Relaxed surfaces of Li2Pt3B (P4332)

Miller indices refer to the conventional cell with roughly a = 6.8 Å. A slab's termination, or an adsorbate's site, needn't be the most stable one. Unless it was free, the lattice is the bulk crystal's, which may come from another functional.

A (111) slab (12 B, 24 Li and 36 Pt atoms), relaxed in RPBE with the first 24 atoms held:
72
Lattice="9.7277 0 0 4.8639 8.4245 0 0 0 25.5719" pbc="T T F"
Li 9.728 5.616 11.081
B 4.864 2.808 11.231
Pt 9.1 2.808 11.231
Pt 12.474 6.476 11.231
Pt 7.61 7.564 11.231
Li 0 0 11.381
Li 7.296 0.795 11.943
Li 1.904 1.709 11.943
Li 5.391 5.921 11.943
Pt 4.55 1.223 12.704
Pt 6.394 3.329 12.704
Pt 3.648 3.873 12.704
B 8.512 3.51 13.217
Pt 10.63 4.054 13.217
Pt 7.924 5.616 13.217
B 12.16 5.616 13.217
Pt 10.63 7.178 13.217
B 8.512 7.722 13.217
Pt 9.414 1.585 13.73
Pt 13.376 7.36 13.73
Pt 6.394 7.904 13.73
Li 6.768 1.099 14.491
Li 2.432 2.013 14.491
Li 5.391 5.312 14.491
Li 0 0 7.245
Pt 2.825 0.712 7.395
Pt 7.698 2.091 7.395
Pt 4.068 5.622 7.395
Li 4.864 2.808 7.613
B 9.728 5.616 7.571
Li 5.639 0.051 7.675
Li 2.088 3.515 7.675
Li 6.864 4.859 7.675
Pt 9.276 4.021 8.679
Pt 11.335 6.022 8.679
Pt 8.572 6.805 8.679
Pt 10.635 1.661 9.207
Pt 5.848 6.808 9.207
Pt 12.7 8.38 9.207
B 2.297 0.07 9.331
B 8.518 1.954 9.331
B 3.776 6.4 9.331
Pt 3.679 1.72 9.791
Pt 6.398 2.326 9.791
Pt 4.514 4.378 9.791
Li 11.651 3.884 10.468
Li 7.266 4.817 10.468
Li 10.267 8.148 10.468
Li 4.864 2.808 14.954
Pt 4.256 0.026 15.178
Pt 7.577 3.673 15.178
Pt 2.758 4.725 15.178
B 0 0 15.282
Li 9.728 5.616 15.299
Li 10.224 3.072 15.874
Li 7.277 6.459 15.874
Li 11.683 7.318 15.874
Pt 1.522 0.552 16.812
Pt 8.488 1.042 16.812
Pt 4.581 6.83 16.812
B 3.615 0.623 17.155
Pt 5.719 1.453 17.177
Pt 3.263 2.745 17.177
B 7.381 2.819 17.155
Pt 5.61 4.226 17.177
B 3.596 4.983 17.155
Pt 8.519 4.584 17.554
Pt 11.227 5.086 17.554
Pt 9.438 7.18 17.554
Li 10.372 2.586 18.404
Li 6.782 6.574 18.404
Li 12.03 7.689 18.404

A (111) slab (12 B, 24 Li and 36 Pt atoms), relaxed in RPBE with the first 36 atoms held:
72
Lattice="9.7277 0 0 4.8639 8.4245 0 0 0 25.5719" pbc="T T F"
Li 0 0 5.995
Pt 2.825 0.712 6.145
Pt 7.698 2.091 6.145
Pt 4.068 5.622 6.145
B 9.728 5.616 6.321
Li 5.639 0.051 6.425
Li 4.864 2.808 6.363
Li 2.088 3.515 6.425
Li 6.864 4.859 6.425
Pt 9.276 4.021 7.429
Pt 11.335 6.022 7.429
Pt 8.572 6.805 7.429
Pt 10.635 1.661 7.957
Pt 5.848 6.808 7.957
Pt 12.7 8.38 7.957
B 2.297 0.07 8.081
B 8.518 1.954 8.081
B 3.776 6.4 8.081
Pt 3.679 1.72 8.541
Pt 6.398 2.326 8.541
Pt 4.514 4.378 8.541
Li 11.651 3.884 9.218
Li 7.266 4.817 9.218
Li 10.267 8.148 9.218
Li 9.728 5.616 9.831
B 4.864 2.808 9.981
Pt 9.1 2.808 9.981
Pt 12.474 6.476 9.981
Pt 7.61 7.564 9.981
Li 0 0 10.131
Li 7.296 0.795 10.693
Li 1.904 1.709 10.693
Li 5.391 5.921 10.693
Pt 4.55 1.223 11.454
Pt 6.394 3.329 11.454
Pt 3.648 3.873 11.454
Pt 10.637 4.057 11.901
Pt 7.922 5.608 11.901
Pt 10.624 7.184 11.901
B 8.527 3.493 11.98
B 12.167 5.638 11.98
B 8.489 7.718 11.98
Pt 9.453 1.573 12.499
Pt 13.366 7.4 12.499
Pt 6.364 7.875 12.499
Li 6.82 1.126 13.301
Li 2.429 1.955 13.301
Li 5.342 5.343 13.301
Li 4.864 2.808 13.696
Pt 4.298 0.013 13.914
Pt 7.567 3.715 13.914
Pt 2.727 4.696 13.914
Li 9.728 5.616 14.003
B 0 0 14.07
Li 10.203 3.073 14.625
Li 7.288 6.477 14.625
Li 11.693 7.299 14.625
Pt 1.519 0.558 15.598
Pt 8.485 1.037 15.598
Pt 4.587 6.83 15.598
B 3.613 0.624 15.868
Pt 5.712 1.452 15.932
Pt 3.265 2.752 15.932
B 7.381 2.817 15.868
Pt 5.614 4.22 15.932
B 3.598 4.984 15.868
Pt 8.519 4.586 16.291
Pt 11.224 5.084 16.291
Pt 9.44 7.178 16.291
Li 10.37 2.601 17.165
Li 6.795 6.568 17.165
Li 12.018 7.68 17.165

A (111) slab (12 B, 24 Li and 36 Pt atoms), relaxed in RPBE with the first 36 atoms held:
72
Lattice="9.7277 0 0 4.8639 8.4245 0 0 0 25.5719" pbc="T T F"
Li 10.372 2.586 5.918
Li 6.782 6.574 5.918
Li 12.03 7.689 5.918
Pt 8.519 4.584 6.768
Pt 11.227 5.086 6.768
Pt 9.438 7.18 6.768
Pt 5.719 1.453 7.145
Pt 3.263 2.745 7.145
Pt 5.61 4.226 7.145
B 3.615 0.623 7.167
B 7.381 2.819 7.167
B 3.596 4.983 7.167
Pt 1.522 0.552 7.51
Pt 8.488 1.042 7.51
Pt 4.581 6.83 7.51
Li 10.224 3.072 8.448
Li 7.277 6.459 8.448
Li 11.683 7.318 8.448
B 0 0 9.04
Li 9.728 5.616 9.023
Pt 4.256 0.026 9.143
Pt 7.577 3.673 9.143
Pt 2.758 4.725 9.143
Li 4.864 2.808 9.368
Li 6.768 1.099 9.831
Li 2.432 2.013 9.831
Li 5.391 5.312 9.831
Pt 9.414 1.585 10.592
Pt 13.376 7.36 10.592
Pt 6.394 7.904 10.592
B 8.512 3.51 11.105
Pt 10.63 4.054 11.105
Pt 7.924 5.616 11.105
B 12.16 5.616 11.105
Pt 10.63 7.178 11.105
B 8.512 7.722 11.105
Pt 4.536 1.222 11.607
Pt 6.402 3.318 11.607
Pt 3.654 3.885 11.607
Li 7.294 0.788 12.378
Li 1.899 1.714 12.378
Li 5.398 5.923 12.378
Li 0 0 13.017
B 4.864 2.808 13.069
Pt 9.073 2.857 13.098
Pt 12.445 6.429 13.098
Pt 7.666 7.563 13.098
Li 9.728 5.616 13.253
Li 11.647 3.877 13.866
Li 7.261 4.824 13.866
Li 10.275 8.149 13.866
Pt 3.676 1.722 14.51
Pt 6.398 2.323 14.51
Pt 4.517 4.38 14.51
B 2.289 0.079 14.982
B 8.515 1.942 14.982
B 3.788 6.403 14.982
Pt 10.631 1.678 15.106
Pt 5.865 6.804 15.106
Pt 12.687 8.367 15.106
Pt 9.26 4.024 15.666
Pt 11.34 6.008 15.666
Pt 8.582 6.817 15.666
Li 5.648 0.035 16.677
Li 4.864 2.808 16.686
Li 2.07 3.516 16.677
Li 6.874 4.873 16.677
B 9.728 5.616 16.771
Pt 2.824 0.727 16.913
Pt 7.686 2.083 16.913
Pt 4.081 5.615 16.913
Li 0 0 17.053

A (111) slab with H added as an adsorbate (12 B, 1 H, 24 Li and 36 Pt atoms), relaxed in RPBE with the first 36 atoms held:
73
Lattice="9.7277 0 0 4.8639 8.4245 0 0 0 25.5719" pbc="T T F"
Li 10.372 2.586 5.918
Li 6.782 6.574 5.918
Li 12.03 7.689 5.918
Pt 8.519 4.584 6.768
Pt 11.227 5.086 6.768
Pt 9.438 7.18 6.768
Pt 5.719 1.453 7.145
Pt 3.263 2.745 7.145
Pt 5.61 4.226 7.145
B 3.615 0.623 7.167
B 7.381 2.819 7.167
B 3.596 4.983 7.167
Pt 1.522 0.552 7.51
Pt 8.488 1.042 7.51
Pt 4.581 6.83 7.51
Li 10.224 3.072 8.448
Li 7.277 6.459 8.448
Li 11.683 7.318 8.448
B 0 0 9.04
Li 9.728 5.616 9.023
Pt 4.256 0.026 9.143
Pt 7.577 3.673 9.143
Pt 2.758 4.725 9.143
Li 4.864 2.808 9.368
Li 6.768 1.099 9.831
Li 2.432 2.013 9.831
Li 5.391 5.312 9.831
Pt 9.414 1.585 10.592
Pt 13.376 7.36 10.592
Pt 6.394 7.904 10.592
B 8.512 3.51 11.105
Pt 10.63 4.054 11.105
Pt 7.924 5.616 11.105
B 12.16 5.616 11.105
Pt 10.63 7.178 11.105
B 8.512 7.722 11.105
Pt 4.546 1.228 11.606
Pt 6.406 3.322 11.641
Pt 3.66 3.893 11.628
Li 7.266 0.755 12.377
Li 1.898 1.753 12.38
Li 5.449 5.927 12.369
Li 0.005 0.006 12.871
B 4.848 2.778 13.101
Pt 9.031 2.758 13.081
Pt 12.556 6.439 13.08
Pt 7.601 7.634 13.078
Li 9.732 5.619 13.219
Li 11.67 3.917 13.878
Li 7.287 4.794 13.879
Li 10.224 8.157 13.866
Pt 4.63 4.414 14.523
Pt 3.596 1.813 14.571
Pt 6.359 2.217 14.552
B 2.488 0.01 15.09
Pt 10.558 1.487 15.079
B 8.476 2.166 15.106
B 13.343 6.267 15.108
Pt 5.719 6.973 15.067
Pt 12.896 8.414 15.065
Pt 9.44 4.055 15.577
Pt 11.227 6.162 15.573
Pt 8.508 6.658 15.583
Li 5.653 0.118 16.573
Li 2.123 3.474 16.589
Li 6.81 4.857 16.591
Li 4.863 2.821 16.745
Pt 2.866 0.712 16.983
Pt 7.647 2.143 16.981
Pt 4.061 5.541 16.973
B 9.731 5.623 16.976
Li 14.584 8.42 17.189
H 9.739 5.619 18.186

A (111) slab with H added as an adsorbate (12 B, 1 H, 24 Li and 36 Pt atoms), relaxed in RPBE with the first 36 atoms held:
73
Lattice="9.7277 0 0 4.8639 8.4245 0 0 0 25.5719" pbc="T T F"
Li 0 0 5.995
Pt 2.825 0.712 6.145
Pt 7.698 2.091 6.145
Pt 4.068 5.622 6.145
B 9.728 5.616 6.321
Li 5.639 0.051 6.425
Li 4.864 2.808 6.363
Li 2.088 3.515 6.425
Li 6.864 4.859 6.425
Pt 9.276 4.021 7.429
Pt 11.335 6.022 7.429
Pt 8.572 6.805 7.429
Pt 10.635 1.661 7.957
Pt 5.848 6.808 7.957
Pt 12.7 8.38 7.957
B 2.297 0.07 8.081
B 8.518 1.954 8.081
B 3.776 6.4 8.081
Pt 3.679 1.72 8.541
Pt 6.398 2.326 8.541
Pt 4.514 4.378 8.541
Li 11.651 3.884 9.218
Li 7.266 4.817 9.218
Li 10.267 8.148 9.218
Li 9.728 5.616 9.831
B 4.864 2.808 9.981
Pt 9.1 2.808 9.981
Pt 12.474 6.476 9.981
Pt 7.61 7.564 9.981
Li 0 0 10.131
Li 7.296 0.795 10.693
Li 1.904 1.709 10.693
Li 5.391 5.921 10.693
Pt 4.55 1.223 11.454
Pt 6.394 3.329 11.454
Pt 3.648 3.873 11.454
Pt 10.632 4.056 11.905
Pt 7.924 5.613 11.905
Pt 10.626 7.18 11.905
B 8.527 3.504 11.979
B 12.157 5.633 11.979
B 8.499 7.712 11.979
Pt 9.448 1.573 12.492
Pt 13.369 7.396 12.492
Pt 6.366 7.88 12.492
Li 6.816 1.131 13.289
Li 2.435 1.956 13.289
Li 5.34 5.338 13.289
Li 4.864 2.808 13.691
Pt 4.297 0.002 13.917
Pt 7.577 3.72 13.917
Pt 2.718 4.702 13.917
Li 9.728 5.616 14.015
B 0 0 14.054
Li 10.209 3.068 14.617
Li 7.28 6.474 14.617
Li 11.694 7.307 14.617
Pt 1.517 0.549 15.585
Pt 8.493 1.039 15.585
Pt 4.581 6.836 15.585
B 3.607 0.637 15.855
Pt 5.72 1.449 15.924
Pt 3.258 2.747 15.924
B 7.373 2.806 15.855
Pt 5.613 4.229 15.924
B 3.612 4.982 15.855
Pt 8.493 4.555 16.326
Pt 11.264 5.078 16.326
Pt 9.426 7.216 16.326
Li 10.4 2.549 17.148
Li 6.735 6.568 17.148
Li 12.048 7.732 17.148
H 9.728 5.616 17.313

A (111) slab (12 B, 24 Li and 36 Pt atoms), relaxed in RPBE with the first 36 atoms held:
72
Lattice="9.7277 0 0 4.8639 8.4245 0 0 0 25.5719" pbc="T T F"
Li 10.372 2.586 5.918
Li 6.782 6.574 5.918
Li 12.03 7.689 5.918
Pt 8.519 4.584 6.768
Pt 11.227 5.086 6.768
Pt 9.438 7.18 6.768
Pt 5.719 1.453 7.145
Pt 3.263 2.745 7.145
Pt 5.61 4.226 7.145
B 3.615 0.623 7.167
B 7.381 2.819 7.167
B 3.596 4.983 7.167
Pt 1.522 0.552 7.51
Pt 8.488 1.042 7.51
Pt 4.581 6.83 7.51
Li 10.224 3.072 8.448
Li 7.277 6.459 8.448
Li 11.683 7.318 8.448
B 0 0 9.04
Li 9.728 5.616 9.023
Pt 4.256 0.026 9.143
Pt 7.577 3.673 9.143
Pt 2.758 4.725 9.143
Li 4.864 2.808 9.368
Li 6.768 1.099 9.831
Li 2.432 2.013 9.831
Li 5.391 5.312 9.831
Pt 9.414 1.585 10.592
Pt 13.376 7.36 10.592
Pt 6.394 7.904 10.592
B 8.512 3.51 11.105
Pt 10.63 4.054 11.105
Pt 7.924 5.616 11.105
B 12.16 5.616 11.105
Pt 10.63 7.178 11.105
B 8.512 7.722 11.105
Pt 4.564 1.219 11.619
Pt 6.388 3.342 11.611
Pt 3.637 3.858 11.618
Li 7.288 0.791 12.393
Li 1.901 1.714 12.383
Li 5.393 5.918 12.399
Li 9.723 0.003 12.968
B 4.877 2.81 13.101
Pt 9.13 2.834 13.082
Pt 12.436 6.487 13.082
Pt 7.62 7.531 13.083
Li 9.726 5.617 13.22
Li 11.671 3.953 13.864
Li 7.316 4.753 13.865
Li 10.19 8.131 13.878
Pt 3.528 1.916 14.552
Pt 6.308 2.09 14.568
Pt 4.761 4.403 14.571
B 2.421 0.151 14.88
B 8.393 1.994 14.864
B 3.801 6.255 14.862
Pt 5.802 7.026 15.244
Pt 10.472 1.495 15.252
Pt 12.927 8.305 15.261
Pt 9.39 3.995 15.639
Pt 11.301 6.12 15.637
Pt 8.504 6.712 15.632
Li 5.643 0.042 16.629
Li 2.107 3.518 16.611
Li 6.855 4.839 16.606
Li 4.865 2.793 16.742
B 9.731 5.611 16.748
Pt 2.837 0.618 16.88
Pt 7.809 2.125 16.878
Pt 3.986 5.701 16.878
Li 0.021 0.003 17.388

A (111) slab with S added as an adsorbate (12 B, 24 Li, 36 Pt and 1 S atoms), relaxed in RPBE with the first 36 atoms held:
73
Lattice="9.7277 0 0 4.8639 8.4245 0 0 0 25.5719" pbc="T T F"
Li 0 0 5.995
Pt 2.825 0.712 6.145
Pt 7.698 2.091 6.145
Pt 4.068 5.622 6.145
B 9.728 5.616 6.321
Li 5.639 0.051 6.425
Li 4.864 2.808 6.363
Li 2.088 3.515 6.425
Li 6.864 4.859 6.425
Pt 9.276 4.021 7.429
Pt 11.335 6.022 7.429
Pt 8.572 6.805 7.429
Pt 10.635 1.661 7.957
Pt 5.848 6.808 7.957
Pt 12.7 8.38 7.957
B 2.297 0.07 8.081
B 8.518 1.954 8.081
B 3.776 6.4 8.081
Pt 3.679 1.72 8.541
Pt 6.398 2.326 8.541
Pt 4.514 4.378 8.541
Li 11.651 3.884 9.218
Li 7.266 4.817 9.218
Li 10.267 8.148 9.218
Li 9.728 5.616 9.831
B 4.864 2.808 9.981
Pt 9.1 2.808 9.981
Pt 12.474 6.476 9.981
Pt 7.61 7.564 9.981
Li 0 0 10.131
Li 7.296 0.795 10.693
Li 1.904 1.709 10.693
Li 5.391 5.921 10.693
Pt 4.55 1.223 11.454
Pt 6.394 3.329 11.454
Pt 3.648 3.873 11.454
Pt 10.635 4.05 11.899
Pt 7.918 5.613 11.898
Pt 10.631 7.184 11.899
B 8.531 3.513 11.991
B 12.147 5.631 11.992
B 8.505 7.704 11.992
Pt 9.443 1.574 12.489
Pt 13.37 7.39 12.49
Pt 6.37 7.883 12.489
Li 6.816 1.122 13.294
Li 2.429 1.961 13.294
Li 5.347 5.341 13.298
Li 4.865 2.807 13.691
Pt 7.583 3.748 13.927
Pt 12.42 4.69 13.927
Pt 9.184 8.408 13.927
B 4.866 8.42 14.042
Li 9.73 5.614 14.062
Li 10.184 3.083 14.645
Li 7.311 6.488 14.644
Li 11.696 7.273 14.644
Pt 1.491 0.608 15.561
Pt 8.461 0.983 15.562
Pt 4.65 6.831 15.565
B 3.581 0.651 15.818
B 7.379 2.771 15.817
B 3.646 4.997 15.814
Pt 5.721 1.458 15.926
Pt 3.275 2.743 15.928
Pt 5.611 4.219 15.929
Pt 8.426 4.499 16.405
Pt 11.353 5.041 16.406
Pt 9.419 7.305 16.405
Li 10.387 2.544 17.2
Li 6.746 6.585 17.199
Li 12.064 7.718 17.199
S 9.732 5.615 18.014

A (111) slab with S added as an adsorbate (12 B, 24 Li, 36 Pt and 1 S atoms), relaxed in RPBE with the first 36 atoms held:
73
Lattice="9.7277 0 0 4.8639 8.4245 0 0 0 25.5719" pbc="T T F"
Li 10.372 2.586 5.918
Li 6.782 6.574 5.918
Li 12.03 7.689 5.918
Pt 8.519 4.584 6.768
Pt 11.227 5.086 6.768
Pt 9.438 7.18 6.768
Pt 5.719 1.453 7.145
Pt 3.263 2.745 7.145
Pt 5.61 4.226 7.145
B 3.615 0.623 7.167
B 7.381 2.819 7.167
B 3.596 4.983 7.167
Pt 1.522 0.552 7.51
Pt 8.488 1.042 7.51
Pt 4.581 6.83 7.51
Li 10.224 3.072 8.448
Li 7.277 6.459 8.448
Li 11.683 7.318 8.448
B 0 0 9.04
Li 9.728 5.616 9.023
Pt 4.256 0.026 9.143
Pt 7.577 3.673 9.143
Pt 2.758 4.725 9.143
Li 4.864 2.808 9.368
Li 6.768 1.099 9.831
Li 2.432 2.013 9.831
Li 5.391 5.312 9.831
Pt 9.414 1.585 10.592
Pt 13.376 7.36 10.592
Pt 6.394 7.904 10.592
B 8.512 3.51 11.105
Pt 10.63 4.054 11.105
Pt 7.924 5.616 11.105
B 12.16 5.616 11.105
Pt 10.63 7.178 11.105
B 8.512 7.722 11.105
Pt 4.566 1.24 11.601
Pt 3.698 3.918 11.63
Pt 6.481 3.289 11.774
Li 7.324 0.726 12.351
Li 5.458 5.949 12.385
Li 1.969 1.771 12.457
Li 0.028 0.032 13.013
Pt 7.547 7.63 13.017
Pt 12.47 6.444 13.104
B 4.652 2.688 13.155
Pt 9.068 2.807 13.157
Li 9.754 5.565 13.151
Li 10.253 8.18 13.813
Li 11.639 3.882 13.99
Li 7.269 4.738 14.071
Pt 6.398 2.271 14.425
Pt 4.543 4.454 14.421
Pt 3.685 1.815 14.839
B 2.466 0.058 14.94
B 3.746 6.43 15.009
Pt 7.884 0.004 15.103
B 8.59 2.057 15.068
Pt 5.838 6.886 15.15
Pt 8.631 6.605 15.241
Pt 0.947 1.585 15.274
Pt 11.323 6.045 15.701
Pt 9.445 4.087 15.881
Li 5.549 0.072 16.642
Li 5.221 3.178 16.648
Li 2.237 3.437 16.703
Pt 7.693 2.198 16.893
Pt 4.101 5.638 16.909
Pt 2.765 0.172 17.001
B 9.63 5.951 16.959
Li 7.123 5.562 17.214
Li 14.495 8.419 17.194
S 8.933 7.016 18.321
